Relaxed structures from a DFT study of Tc on Ga's site in Ga2O3 (C2/m)

They can include metastable forms and reference structures, such as a clean host or a free molecule. Learned potentials proposed many of the starting structures, and made any amorphous part.

A periodic cell (Ga67O102Tc, charge +2, net moment 2 μB), relaxed in HSE06:
170
Lattice="-3.3664 -4.563 -11.2802 -1.3865 -12.168 5.6401 -10.8923 6.084 -5.6401" pbc="T T T"
Ga -13.563 1.521 -15.259
O -13.102 -4.563 -13.476
O -13.109 -1.52 -13.483
O -13.096 1.525 -13.486
Ga -10.195 -3.047 -12.934
Ga -10.196 -0.016 -12.944
O -9.212 -4.57 -12.63
O -9.202 -1.527 -12.649
Ga -13.451 -6.076 -12.316
Ga -13.422 -3.042 -12.323
Ga -13.421 0.003 -12.328
O -11.544 -6.085 -11.624
O -5.412 -4.571 -11.643
O -11.537 -3.048 -11.634
O -11.535 0.003 -11.646
O -13.615 -7.602 -10.905
O -7.453 -6.096 -10.942
O -13.596 -4.57 -10.906
O -7.461 -3.05 -10.919
O -13.588 -1.523 -10.918
Ga -5.559 -6.088 -10.253
Ga -11.712 -10.656 -10.245
Ga -11.735 -7.609 -10.247
Ga -11.712 -4.561 -10.231
Ga -5.583 -3.059 -10.228
Ga -11.699 -1.524 -10.229
Ga -11.708 1.516 -10.231
O -9.812 -7.617 -9.888
O -3.658 -6.086 -9.904
O -9.787 -4.565 -9.869
O -9.784 -1.522 -9.904
O -9.781 1.529 -9.931
Ga -8.816 -9.14 -9.688
Ga -8.831 -6.096 -9.744
Ga -8.792 -3.036 -9.614
Ga -8.808 0.004 -9.615
O -12.042 -12.166 -9.077
O -12.04 -9.127 -9.079
O -5.936 -7.605 -9.087
O -12.026 -6.098 -9.061
O -5.946 -4.588 -9.071
O -12.035 -3.049 -9.069
O -5.93 -1.538 -9.068
O -12.032 -0.001 -9.075
O -12.031 3.041 -9.079
O -8.338 -12.181 -7.856
O -8.391 -9.101 -7.862
O -8.416 -6.182 -7.858
O -8.35 -3.034 -7.829
O -8.341 0.017 -7.845
Ga -5.378 -7.611 -7.354
Ga -5.458 -13.685 -7.297
Ga -5.457 -10.644 -7.305
Ga -11.637 -9.179 -7.314
Ga -11.64 -6.054 -7.29
Ga -5.455 -4.567 -7.306
Ga -11.587 -3.035 -7.294
Ga -5.465 -1.529 -7.294
Ga -11.584 0.003 -7.297
Ga -11.583 3.044 -7.3
O -4.477 -12.16 -7
O -10.587 -10.65 -7.02
O -4.457 -9.133 -6.996
O -10.582 -7.624 -6.991
O -4.46 -6.081 -6.999
O -10.583 -4.577 -7.015
O -4.477 -3.05 -7.005
O -10.595 -1.52 -7.002
O -10.594 1.525 -7.013
O -10.595 4.568 -7.021
Ga -8.68 -13.714 -6.694
Ga -8.691 -10.716 -6.686
Tc -8.693 -7.577 -6.687
Ga -2.559 -3.042 -6.689
Ga -8.687 -1.481 -6.683
Ga -8.686 1.534 -6.68
Ga -8.713 -4.45 -6.606
O -6.834 -7.591 -6.087
O -6.804 -13.684 -6
O -6.825 -10.595 -6.01
O -12.932 -9.118 -6.007
O -12.941 -6.093 -5.998
O -6.83 -4.606 -6.022
O -6.807 -1.53 -5.993
O -6.802 1.525 -5.997
O -8.847 -12.156 -5.277
O -8.874 -9.056 -5.312
O -8.869 -6.084 -5.294
O -2.7 -4.561 -5.282
O -2.716 -1.526 -5.28
O -8.852 0.007 -5.271
O -8.845 3.05 -5.279
O -8.857 -3.031 -5.244
Ga -6.969 -12.198 -4.578
Ga -13.119 -7.603 -4.584
Ga -6.923 -6.042 -4.555
Ga -6.958 -3.009 -4.569
Ga -6.965 0.014 -4.582
Ga -6.955 3.042 -4.59
Ga -6.922 -9.176 -4.546
O -5.06 -15.219 -4.264
O -5.063 -12.166 -4.27
O -5.034 -9.129 -4.284
O -11.183 -7.593 -4.307
O -5.034 -6.09 -4.288
O -11.184 -4.549 -4.285
O -5.053 -3.052 -4.274
O -11.194 -1.506 -4.261
O -5.053 -0.003 -4.271
O -11.187 1.529 -4.26
Ga -4.079 -13.693 -3.978
Ga -4.051 -10.659 -3.979
Ga -10.227 -9.113 -3.955
Ga -4.035 -7.61 -3.986
Ga -10.234 -6.07 -3.95
Ga -4.045 -4.564 -3.994
Ga -10.218 -3.022 -3.951
Ga -4.067 -1.524 -3.992
Ga -10.196 0.009 -3.972
Ga -10.185 3.044 -3.983
O -7.279 -7.608 -3.481
O -7.322 -10.66 -3.431
O -7.306 -4.549 -3.434
O -7.304 -1.508 -3.423
O -7.297 1.528 -3.426
O -3.605 -13.691 -2.206
O -3.593 -10.658 -2.207
O -9.721 -9.112 -2.208
O -3.593 -7.613 -2.213
O -9.726 -6.077 -2.203
O -3.594 -4.573 -2.221
O -9.741 -3.035 -2.187
O -3.593 -1.528 -2.222
O -3.588 1.511 -2.215
Ga -6.842 -7.607 -1.674
Ga -6.842 -4.558 -1.652
Ga -6.843 -1.519 -1.654
Ga -6.847 -10.653 -1.648
O -5.863 -12.175 -1.375
O -5.854 -9.129 -1.401
O -5.855 -6.085 -1.394
O -11.992 -4.558 -1.373
O -5.851 -3.04 -1.359
Ga -3.934 -9.133 -1.054
Ga -3.931 -6.095 -1.064
Ga -3.922 -3.051 -1.081
Ga -3.926 -0.006 -1.07
Ga -3.953 -12.173 -1.048
Ga -10.074 -7.598 -1.035
Ga -10.084 -4.558 -1.035
O -2.04 -9.135 -0.366
O -8.179 -7.599 -0.373
O -2.043 -6.083 -0.366
O -8.185 -4.56 -0.357
O -2.041 -3.045 -0.371
O -4.095 -7.608 0.349
O -4.095 -4.564 0.341
O -4.1 -10.652 0.356
O -10.237 -6.08 0.364
Ga -2.212 -7.597 1.046
Ga -2.2 -4.567 1.027
Ga -2.22 -10.635 1.054
O -6.428 -9.132 1.36
O -6.427 -6.096 1.373
Ga -5.434 -7.62 1.645
Ga -5.445 -10.654 1.651
O -2.533 -12.163 2.204
O -2.547 -9.117 2.206
O -2.568 -6.07 2.206
Ga -2.085 -12.165 3.983

A periodic cell (Ga67O102Tc, charge +1, net moment 3 μB), relaxed in HSE06:
170
Lattice="-3.3664 -4.563 -11.2802 -1.3865 -12.168 5.6401 -10.8923 6.084 -5.6401" pbc="T T T"
Ga -13.563 1.519 -15.259
O -13.1 -4.564 -13.486
O -13.107 -1.52 -13.485
O -13.098 1.525 -13.485
Ga -10.199 -3.046 -12.94
Ga -10.199 -0.009 -12.941
O -9.208 -1.526 -12.651
O -9.214 -4.567 -12.647
Ga -13.442 -6.082 -12.328
Ga -13.429 -3.043 -12.329
Ga -13.428 0.003 -12.328
O -11.547 -6.087 -11.642
O -5.412 -4.568 -11.643
O -11.544 -3.043 -11.644
O -11.542 0.002 -11.645
O -13.608 -7.606 -10.917
O -7.463 -6.088 -10.921
O -13.599 -4.564 -10.92
O -7.461 -3.045 -10.92
O -13.594 -1.52 -10.919
Ga -11.715 -10.653 -10.24
Ga -11.722 -7.604 -10.242
Ga -5.57 -6.086 -10.24
Ga -11.713 -4.556 -10.242
Ga -5.574 -3.05 -10.231
Ga -11.707 -1.519 -10.233
Ga -11.713 1.52 -10.232
O -9.803 -7.606 -9.894
O -3.66 -6.086 -9.907
O -9.797 -4.557 -9.902
O -9.794 -1.517 -9.911
O -9.792 1.521 -9.918
Ga -8.82 -9.132 -9.658
Ga -8.82 -6.08 -9.659
Ga -8.805 -3.035 -9.627
Ga -8.808 0.001 -9.617
O -12.045 -12.169 -9.075
O -12.053 -9.13 -9.086
O -5.923 -7.606 -9.077
O -12.055 -6.08 -9.085
O -5.923 -4.572 -9.072
O -12.047 -3.04 -9.076
O -5.915 -1.528 -9.074
O -12.045 0.002 -9.075
O -12.038 3.044 -9.077
O -8.346 -12.184 -7.852
O -8.38 -9.133 -7.849
O -8.382 -6.077 -7.849
O -8.347 -3.026 -7.849
O -8.345 0.011 -7.845
Ga -5.452 -13.689 -7.301
Ga -5.45 -10.648 -7.302
Ga -11.628 -9.153 -7.313
Ga -5.402 -7.605 -7.325
Ga -11.63 -6.057 -7.313
Ga -5.453 -4.564 -7.301
Ga -11.593 -3.033 -7.3
Ga -5.457 -1.524 -7.299
Ga -11.59 0.004 -7.299
Ga -11.591 3.044 -7.297
O -4.466 -12.167 -7.008
O -10.598 -10.646 -7.014
O -4.455 -9.132 -7.006
O -10.638 -7.604 -7.045
O -4.455 -6.077 -7.006
O -10.602 -4.563 -7.013
O -4.47 -3.045 -7.008
O -10.6 -1.517 -7.01
O -10.6 1.525 -7.012
O -10.6 4.565 -7.017
Ga -8.682 -13.711 -6.691
Ga -8.691 -10.708 -6.68
Ga -8.696 -4.502 -6.679
Ga -2.556 -3.042 -6.686
Ga -8.688 -1.5 -6.687
Ga -8.688 1.526 -6.68
Tc -8.695 -7.604 -6.641
O -6.798 -13.688 -6.003
O -6.807 -10.63 -6.007
O -12.939 -9.125 -6.003
O -6.778 -7.604 -6.026
O -12.942 -6.084 -6.003
O -6.81 -4.581 -6.007
O -6.802 -1.525 -6.002
O -6.799 1.522 -6
O -8.848 -12.166 -5.276
O -8.853 -9.121 -5.269
O -8.856 -6.087 -5.27
O -2.705 -4.56 -5.278
O -8.853 -3.043 -5.274
O -2.714 -1.523 -5.276
O -8.851 0.002 -5.276
O -8.848 3.045 -5.276
Ga -6.955 -12.184 -4.588
Ga -6.921 -9.155 -4.561
Ga -13.107 -7.604 -4.593
Ga -6.923 -6.058 -4.562
Ga -6.958 -3.029 -4.59
Ga -6.961 0.004 -4.589
Ga -6.957 3.04 -4.591
O -5.049 -15.214 -4.268
O -5.045 -12.168 -4.27
O -5.027 -9.13 -4.273
O -11.177 -7.602 -4.298
O -5.028 -6.086 -4.272
O -11.183 -4.557 -4.278
O -5.047 -3.047 -4.27
O -11.187 -1.515 -4.269
O -5.048 -0.003 -4.271
O -11.185 1.524 -4.266
Ga -4.061 -13.693 -3.979
Ga -4.042 -10.656 -3.979
Ga -10.219 -9.126 -3.956
Ga -4.036 -7.608 -3.98
Ga -10.222 -6.076 -3.956
Ga -4.044 -4.559 -3.981
Ga -10.201 -3.034 -3.974
Ga -4.061 -1.523 -3.983
Ga -10.196 0.004 -3.979
Ga -10.192 3.043 -3.981
O -7.28 -7.606 -3.454
O -7.299 -10.656 -3.432
O -7.299 -4.556 -3.433
O -7.299 -1.519 -3.434
O -7.297 1.522 -3.432
O -3.599 -13.691 -2.205
O -3.593 -10.653 -2.204
O -9.729 -9.119 -2.2
O -3.593 -7.608 -2.205
O -9.731 -6.083 -2.2
O -3.594 -4.566 -2.206
O -9.738 -3.042 -2.203
O -3.595 -1.526 -2.21
O -3.591 1.51 -2.211
Ga -6.84 -10.651 -1.651
Ga -6.838 -7.606 -1.662
Ga -6.839 -4.56 -1.654
Ga -6.839 -1.521 -1.661
O -5.855 -12.172 -1.372
O -5.851 -9.127 -1.384
O -5.851 -6.083 -1.379
O -11.99 -4.563 -1.373
O -5.85 -3.042 -1.364
Ga -3.932 -6.088 -1.052
Ga -3.931 -3.045 -1.056
Ga -3.932 -0.007 -1.055
Ga -3.944 -12.171 -1.045
Ga -3.934 -9.129 -1.048
Ga -10.076 -7.602 -1.035
Ga -10.079 -4.559 -1.041
O -2.044 -9.127 -0.364
O -8.181 -7.603 -0.366
O -2.044 -6.082 -0.363
O -8.183 -4.562 -0.361
O -2.045 -3.042 -0.364
O -4.099 -10.648 0.361
O -4.097 -7.605 0.358
O -10.239 -6.086 0.363
O -4.097 -4.563 0.358
Ga -2.213 -10.641 1.047
Ga -2.208 -7.602 1.047
Ga -2.203 -4.565 1.04
O -6.43 -9.131 1.366
O -6.431 -6.091 1.374
Ga -5.444 -10.652 1.656
Ga -5.44 -7.615 1.651
O -2.533 -12.167 2.203
O -2.544 -9.123 2.204
O -2.555 -6.078 2.207
Ga -2.087 -12.167 3.982

A periodic cell (Ga67O102Tc, net moment 2 μB), relaxed in HSE06:
170
Lattice="-3.3664 -4.563 -11.2802 -1.3865 -12.168 5.6401 -10.8923 6.084 -5.6401" pbc="T T T"
Ga -13.558 1.518 -15.259
O -13.102 -4.565 -13.488
O -13.108 -1.522 -13.486
O -13.098 1.521 -13.483
Ga -10.207 -3.049 -12.942
Ga -10.212 -0.014 -12.944
O -9.215 -4.566 -12.654
O -9.22 -1.53 -12.652
Ga -13.439 -6.086 -12.33
Ga -13.44 -3.045 -12.329
Ga -13.44 0 -12.326
O -11.548 -6.087 -11.649
O -5.407 -4.565 -11.643
O -11.553 -3.043 -11.648
O -11.555 -0.006 -11.644
O -13.6 -7.608 -10.92
O -7.462 -6.084 -10.918
O -13.603 -4.563 -10.922
O -7.463 -3.048 -10.914
O -13.606 -1.521 -10.918
Ga -11.713 -10.655 -10.241
Ga -11.707 -7.606 -10.237
Ga -5.571 -6.083 -10.234
Ga -11.714 -4.557 -10.243
Ga -5.566 -3.044 -10.233
Ga -11.716 -1.518 -10.236
Ga -11.714 1.521 -10.233
O -9.793 -7.606 -9.898
O -3.656 -6.086 -9.91
O -9.803 -4.557 -9.921
O -9.803 -1.52 -9.913
O -9.802 1.516 -9.908
Ga -8.81 -9.135 -9.62
Ga -8.81 -6.077 -9.622
Ga -8.814 -3.04 -9.622
Ga -8.811 -0.003 -9.622
O -12.055 -12.176 -9.08
O -12.062 -9.134 -9.09
O -5.913 -7.605 -9.076
O -12.062 -6.077 -9.091
O -5.9 -4.562 -9.075
O -12.058 -3.037 -9.08
O -5.902 -1.525 -9.074
O -12.056 0.003 -9.076
O -12.04 3.047 -9.077
O -8.347 -9.21 -7.856
O -8.347 -6.002 -7.857
O -8.353 -12.198 -7.846
O -8.353 -3.013 -7.848
O -8.353 0.01 -7.847
Ga -5.45 -13.691 -7.299
Ga -5.451 -10.653 -7.298
Ga -11.621 -9.149 -7.315
Ga -5.43 -7.605 -7.311
Ga -11.621 -6.062 -7.316
Ga -5.451 -4.559 -7.298
Ga -11.602 -3.03 -7.304
Ga -5.45 -1.52 -7.299
Ga -11.597 0.006 -7.301
Ga -11.593 3.045 -7.299
O -10.662 -7.605 -7.051
O -4.459 -12.172 -7.013
O -10.62 -10.659 -7.015
O -4.461 -9.131 -7.012
O -4.459 -6.08 -7.011
O -10.621 -4.552 -7.016
O -4.459 -3.039 -7.011
O -10.609 -1.513 -7.013
O -10.606 1.524 -7.011
O -10.602 4.563 -7.015
Ga -8.689 -13.708 -6.681
Ga -8.694 -10.691 -6.681
Ga -8.695 -4.52 -6.684
Ga -2.551 -3.042 -6.683
Ga -8.692 -1.504 -6.685
Ga -8.691 1.525 -6.685
Tc -8.693 -7.606 -6.627
O -6.792 -13.699 -6.001
O -6.779 -10.668 -5.991
O -12.941 -9.13 -6
O -6.758 -7.605 -5.988
O -12.941 -6.079 -6
O -6.781 -4.544 -5.994
O -6.794 -1.512 -6.004
O -6.797 1.521 -6.002
O -8.849 -12.191 -5.274
O -8.841 -9.219 -5.261
O -8.841 -5.992 -5.262
O -2.711 -4.562 -5.275
O -8.85 -3.02 -5.278
O -2.706 -1.519 -5.273
O -8.852 0.005 -5.278
O -8.851 3.04 -5.278
Ga -6.948 -12.178 -4.594
Ga -6.945 -9.152 -4.574
Ga -13.09 -7.604 -4.596
Ga -6.947 -6.06 -4.575
Ga -6.951 -3.033 -4.597
Ga -6.957 0.001 -4.594
Ga -6.96 3.037 -4.595
O -5.037 -15.212 -4.268
O -5.033 -12.174 -4.264
O -5.037 -9.131 -4.261
O -11.161 -7.604 -4.291
O -5.038 -6.082 -4.263
O -11.187 -4.556 -4.269
O -5.037 -3.037 -4.266
O -11.186 -1.519 -4.272
O -5.042 0 -4.267
O -11.186 1.522 -4.269
Ga -4.046 -13.694 -3.977
Ga -4.047 -10.653 -3.977
Ga -10.195 -9.136 -3.975
Ga -4.052 -7.606 -3.978
Ga -10.195 -6.072 -3.975
Ga -4.052 -4.559 -3.977
Ga -10.196 -3.037 -3.982
Ga -4.05 -1.517 -3.977
Ga -10.198 0.001 -3.982
Ga -10.194 3.041 -3.982
O -7.285 -10.664 -3.423
O -7.303 -7.606 -3.446
O -7.286 -4.547 -3.426
O -7.293 -1.519 -3.437
O -7.299 1.518 -3.436
O -3.589 -13.69 -2.201
O -3.594 -10.648 -2.2
O -9.738 -9.124 -2.203
O -3.597 -7.605 -2.202
O -9.736 -6.083 -2.203
O -3.595 -4.562 -2.203
O -9.736 -3.043 -2.208
O -3.591 -1.523 -2.203
O -3.595 1.51 -2.203
Ga -6.843 -7.605 -1.666
Ga -6.833 -4.559 -1.652
Ga -6.837 -1.522 -1.662
Ga -6.833 -10.651 -1.649
O -5.846 -12.171 -1.363
O -5.851 -9.124 -1.374
O -5.851 -6.086 -1.379
O -11.987 -4.565 -1.371
O -5.846 -3.039 -1.363
Ga -3.936 -12.169 -1.041
Ga -3.937 -9.125 -1.043
Ga -10.076 -7.604 -1.045
Ga -3.937 -6.084 -1.045
Ga -10.073 -4.561 -1.046
Ga -3.933 -3.042 -1.044
Ga -3.934 -0.007 -1.043
O -2.049 -9.12 -0.362
O -8.185 -7.608 -0.369
O -2.047 -6.082 -0.363
O -8.181 -4.562 -0.365
O -2.043 -3.041 -0.362
O -4.099 -10.644 0.367
O -4.1 -7.603 0.366
O -10.237 -6.089 0.36
O -4.099 -4.564 0.362
Ga -2.208 -10.644 1.048
Ga -2.209 -7.605 1.048
Ga -2.209 -4.565 1.046
O -6.433 -9.131 1.368
O -6.437 -6.092 1.359
Ga -5.443 -10.648 1.664
Ga -5.447 -7.609 1.66
O -2.532 -12.17 2.204
O -2.544 -9.126 2.207
O -2.539 -6.086 2.206
Ga -2.084 -12.168 3.981

A periodic cell (Ga67O102Tc, charge +2, net moment 2 μB), relaxed in DD-r2SCAN (26.5% exact exchange):
170
Lattice="-3.3153 -4.5262 -11.2031 -1.3831 -12.0698 5.6015 -10.7797 6.0349 -5.6015" pbc="T T T"
Ga -13.402 1.509 -15.153
O -12.945 -4.526 -13.385
O -12.953 -1.507 -13.39
O -12.939 1.515 -13.393
Ga -10.081 -0.016 -12.855
Ga -10.081 -3.023 -12.847
O -9.091 -1.515 -12.566
O -9.101 -4.533 -12.547
Ga -13.299 -6.027 -12.232
Ga -13.271 -3.018 -12.238
Ga -13.27 0.005 -12.242
O -5.337 -4.533 -11.559
O -11.405 -3.022 -11.551
O -11.403 0.004 -11.561
O -11.411 -6.036 -11.542
O -7.365 -6.046 -10.87
O -13.469 -7.54 -10.835
O -13.45 -4.533 -10.836
O -7.374 -3.025 -10.848
O -13.442 -1.51 -10.846
Ga -11.585 -10.571 -10.175
Ga -11.606 -7.547 -10.177
Ga -5.491 -6.039 -10.182
Ga -11.585 -4.523 -10.162
Ga -5.513 -3.034 -10.159
Ga -11.572 -1.51 -10.159
Ga -11.581 1.505 -10.16
O -9.674 1.517 -9.86
O -9.702 -7.555 -9.814
O -3.609 -6.036 -9.831
O -9.68 -4.526 -9.801
O -9.677 -1.508 -9.834
Ga -8.727 -6.043 -9.676
Ga -8.712 -9.068 -9.623
Ga -8.688 -3.009 -9.549
Ga -8.703 0.004 -9.549
O -11.921 -12.068 -9.014
O -11.919 -9.053 -9.018
O -5.873 -7.542 -9.02
O -11.905 -6.048 -9.001
O -5.882 -4.551 -9.007
O -11.914 -3.023 -9.006
O -5.866 -1.525 -9.007
O -11.912 -0.001 -9.012
O -11.909 3.017 -9.015
O -8.239 -12.084 -7.803
O -8.289 -9.034 -7.811
O -8.313 -6.119 -7.807
O -8.25 -3.008 -7.778
O -8.241 0.017 -7.791
Ga -5.396 -10.56 -7.254
Ga -11.524 -9.106 -7.265
Ga -5.315 -7.549 -7.3
Ga -5.394 -4.528 -7.255
Ga -5.397 -13.575 -7.248
Ga -11.528 -6.003 -7.243
Ga -11.47 -3.01 -7.245
Ga -5.405 -1.515 -7.245
Ga -11.467 0.003 -7.247
Ga -11.465 3.02 -7.249
O -4.418 -12.063 -6.955
O -10.474 -10.563 -6.974
O -4.401 -6.03 -6.953
O -10.471 -4.541 -6.97
O -4.419 -3.023 -6.96
O -10.481 -1.507 -6.957
O -10.479 1.513 -6.967
O -10.48 4.531 -6.975
O -4.398 -9.061 -6.95
O -10.477 -7.562 -6.948
Ga -8.584 -13.603 -6.648
Ga -8.595 -10.631 -6.641
Tc -8.599 -7.513 -6.645
Ga -8.617 -4.413 -6.566
Ga -2.522 -3.016 -6.641
Ga -8.592 -1.468 -6.636
Ga -8.59 1.522 -6.633
O -6.726 -13.574 -5.955
O -6.747 -10.513 -5.966
O -12.798 -9.044 -5.96
O -6.751 -7.532 -6.036
O -12.807 -6.043 -5.952
O -6.752 -4.567 -5.977
O -6.724 1.512 -5.952
O -6.73 -1.516 -5.95
O -8.78 -8.988 -5.277
O -8.778 -6.029 -5.258
O -8.757 -12.059 -5.245
O -2.667 -4.524 -5.248
O -8.766 -3.005 -5.214
O -2.683 -1.513 -5.246
O -8.761 0.008 -5.239
O -8.755 3.025 -5.246
Ga -12.986 -7.541 -4.553
Ga -6.893 0.014 -4.552
Ga -6.883 3.017 -4.559
Ga -6.895 -12.098 -4.549
Ga -6.85 -9.1 -4.516
Ga -6.852 -5.992 -4.522
Ga -6.886 -2.985 -4.541
O -4.98 -9.054 -4.252
O -11.069 -7.531 -4.275
O -4.98 -6.041 -4.256
O -11.072 -4.51 -4.252
O -5.006 -15.095 -4.231
O -5.008 -12.066 -4.237
O -4.999 -3.028 -4.242
O -11.082 -1.492 -4.229
O -4.999 -0.003 -4.239
O -11.077 1.518 -4.227
Ga -4 -10.571 -3.951
Ga -3.984 -7.548 -3.957
Ga -3.994 -4.527 -3.965
Ga -4.017 -1.512 -3.963
Ga -10.076 3.02 -3.954
Ga -4.027 -13.582 -3.95
Ga -10.116 -9.04 -3.927
Ga -10.125 -6.018 -3.921
Ga -10.108 -2.996 -3.925
Ga -10.088 0.011 -3.944
O -7.213 -7.545 -3.456
O -7.254 -10.573 -3.408
O -7.239 -4.511 -3.41
O -7.237 -1.496 -3.401
O -7.231 1.515 -3.402
O -3.557 -13.579 -2.191
O -3.545 -10.571 -2.191
O -9.617 -9.039 -2.192
O -3.546 -7.551 -2.197
O -9.621 -6.028 -2.187
O -3.547 -4.536 -2.205
O -9.635 -3.01 -2.173
O -3.546 -1.515 -2.207
O -3.542 1.499 -2.201
Ga -6.779 -7.545 -1.663
Ga -6.784 -10.566 -1.638
Ga -6.778 -4.52 -1.642
Ga -6.781 -1.506 -1.645
O -5.802 -12.075 -1.369
O -5.793 -9.055 -1.394
O -5.794 -6.035 -1.387
O -11.873 -4.522 -1.366
O -5.791 -3.015 -1.352
Ga -3.89 -6.045 -1.056
Ga -3.881 -3.026 -1.072
Ga -3.884 -0.005 -1.062
Ga -3.912 -12.074 -1.038
Ga -3.893 -9.058 -1.046
Ga -9.975 -7.536 -1.027
Ga -9.984 -4.52 -1.027
O -2.018 -9.06 -0.359
O -8.098 -7.538 -0.366
O -2.02 -6.033 -0.359
O -8.103 -4.522 -0.351
O -2.018 -3.02 -0.363
O -4.06 -7.546 0.344
O -4.059 -4.527 0.335
O -4.064 -10.565 0.351
O -10.143 -6.03 0.358
Ga -2.202 -10.548 1.047
Ga -2.194 -7.535 1.039
Ga -2.183 -4.529 1.021
O -6.372 -9.059 1.354
O -6.371 -6.048 1.365
Ga -5.392 -10.569 1.641
Ga -5.381 -7.56 1.635
O -2.52 -12.064 2.19
O -2.534 -9.043 2.191
O -2.555 -6.02 2.192
Ga -2.076 -12.066 3.957

A periodic cell (Ga67O102Tc, charge +1, net moment 3 μB), relaxed in DD-r2SCAN (26.5% exact exchange):
170
Lattice="-3.3153 -4.5262 -11.2031 -1.3831 -12.0698 5.6015 -10.7797 6.0349 -5.6015" pbc="T T T"
Ga -13.404 1.508 -15.153
O -12.944 -4.527 -13.393
O -12.952 -1.507 -13.392
O -12.941 1.514 -13.392
Ga -10.086 -3.021 -12.851
Ga -10.086 -0.009 -12.852
O -9.103 -4.53 -12.563
O -9.098 -1.513 -12.566
Ga -13.292 -6.033 -12.243
Ga -13.279 -3.019 -12.243
Ga -13.278 0.004 -12.242
O -11.416 -6.038 -11.558
O -5.338 -4.53 -11.558
O -11.412 -3.017 -11.56
O -11.411 0.002 -11.561
O -7.376 -6.038 -10.85
O -13.464 -7.544 -10.845
O -13.454 -4.526 -10.849
O -7.375 -3.021 -10.848
O -13.45 -1.507 -10.848
Ga -11.589 -10.568 -10.171
Ga -11.596 -7.542 -10.172
Ga -5.502 -6.036 -10.168
Ga -11.587 -4.519 -10.172
Ga -5.506 -3.025 -10.161
Ga -11.582 -1.506 -10.163
Ga -11.587 1.508 -10.161
O -9.696 -7.544 -9.821
O -3.611 -6.036 -9.834
O -9.691 -4.518 -9.833
O -9.687 -1.504 -9.84
O -9.686 1.509 -9.846
Ga -8.717 -9.06 -9.593
Ga -8.717 -6.029 -9.594
Ga -8.701 -3.01 -9.56
Ga -8.704 0.001 -9.55
O -11.925 -12.071 -9.012
O -11.934 -9.056 -9.024
O -5.861 -7.544 -9.011
O -11.936 -6.029 -9.024
O -5.859 -4.534 -9.009
O -11.927 -3.015 -9.012
O -5.852 -1.515 -9.011
O -11.926 0.002 -9.011
O -11.916 3.02 -9.012
O -8.247 -12.087 -7.798
O -8.278 -9.068 -7.799
O -8.279 -6.018 -7.799
O -8.248 -2.999 -7.795
O -8.245 0.012 -7.791
Ga -5.393 -13.578 -7.25
Ga -5.391 -10.563 -7.251
Ga -11.517 -9.081 -7.265
Ga -5.339 -7.543 -7.273
Ga -11.519 -6.006 -7.264
Ga -5.394 -4.526 -7.25
Ga -11.477 -3.008 -7.25
Ga -5.399 -1.51 -7.249
Ga -11.474 0.005 -7.248
Ga -11.475 3.02 -7.246
O -4.41 -12.069 -6.963
O -10.486 -10.559 -6.968
O -4.398 -9.06 -6.96
O -10.535 -7.543 -7.002
O -4.397 -6.026 -6.96
O -10.49 -4.526 -6.967
O -4.414 -3.019 -6.962
O -10.487 -1.504 -6.964
O -10.486 1.513 -6.965
O -10.486 4.528 -6.971
Ga -8.588 -13.601 -6.644
Ga -8.598 -10.623 -6.634
Tc -8.601 -7.543 -6.598
Ga -8.603 -4.463 -6.633
Ga -2.52 -3.016 -6.638
Ga -8.594 -1.486 -6.639
Ga -8.594 1.514 -6.632
O -6.721 -13.577 -5.958
O -6.73 -10.545 -5.961
O -12.806 -9.051 -5.956
O -6.694 -7.542 -5.977
O -12.809 -6.034 -5.956
O -6.733 -4.542 -5.961
O -6.725 -1.511 -5.957
O -6.722 1.51 -5.954
O -8.758 -12.069 -5.243
O -8.763 -9.055 -5.233
O -8.765 -6.031 -5.234
O -2.674 -4.523 -5.244
O -8.763 -3.016 -5.241
O -2.682 -1.51 -5.242
O -8.761 0.003 -5.242
O -8.759 3.021 -5.243
Ga -6.883 -12.085 -4.557
Ga -12.976 -7.542 -4.561
Ga -6.886 -3.004 -4.559
Ga -6.89 0.005 -4.558
Ga -6.886 3.016 -4.559
Ga -6.85 -9.082 -4.528
Ga -6.852 -6.008 -4.53
O -11.064 -7.54 -4.267
O -4.996 -15.091 -4.234
O -4.992 -12.069 -4.237
O -4.973 -9.056 -4.239
O -4.975 -6.036 -4.239
O -11.073 -4.518 -4.244
O -4.994 -3.022 -4.237
O -11.077 -1.502 -4.236
O -4.996 -0.003 -4.238
O -11.076 1.513 -4.232
Ga -4.011 -13.582 -3.95
Ga -3.986 -7.546 -3.951
Ga -3.994 -4.522 -3.952
Ga -4.012 -1.51 -3.955
Ga -10.084 3.019 -3.953
Ga -3.991 -10.57 -3.95
Ga -10.112 -9.054 -3.926
Ga -10.115 -6.025 -3.926
Ga -10.094 -3.008 -3.946
Ga -10.089 0.005 -3.95
O -7.232 -10.571 -3.406
O -7.214 -7.544 -3.429
O -7.232 -4.518 -3.408
O -7.233 -1.506 -3.41
O -7.231 1.51 -3.408
O -3.552 -13.579 -2.188
O -3.546 -10.566 -2.187
O -9.626 -9.046 -2.184
O -3.547 -7.546 -2.189
O -9.628 -6.033 -2.184
O -3.548 -4.528 -2.191
O -9.634 -3.017 -2.188
O -3.549 -1.513 -2.195
O -3.546 1.498 -2.195
Ga -6.777 -7.543 -1.651
Ga -6.778 -10.564 -1.639
Ga -6.777 -4.522 -1.643
Ga -6.777 -1.509 -1.65
O -5.795 -12.073 -1.364
O -5.791 -9.053 -1.376
O -5.792 -6.034 -1.372
O -11.872 -4.526 -1.365
O -5.79 -3.016 -1.356
Ga -3.904 -12.072 -1.035
Ga -3.894 -9.055 -1.04
Ga -9.978 -7.54 -1.026
Ga -3.892 -6.039 -1.044
Ga -9.98 -4.522 -1.032
Ga -3.891 -3.02 -1.048
Ga -3.891 -0.006 -1.046
O -2.022 -9.052 -0.357
O -8.101 -7.542 -0.359
O -2.022 -6.032 -0.355
O -8.103 -4.525 -0.354
O -2.022 -3.017 -0.355
O -4.065 -10.561 0.356
O -4.062 -7.543 0.353
O -10.146 -6.037 0.358
O -4.062 -4.526 0.352
Ga -2.196 -10.555 1.041
Ga -2.192 -7.54 1.04
Ga -2.187 -4.528 1.034
O -6.375 -9.058 1.36
O -6.376 -6.043 1.366
Ga -5.392 -10.566 1.646
Ga -5.388 -7.554 1.641
O -2.52 -12.069 2.19
O -2.533 -9.049 2.191
O -2.543 -6.029 2.194
Ga -2.079 -12.069 3.956
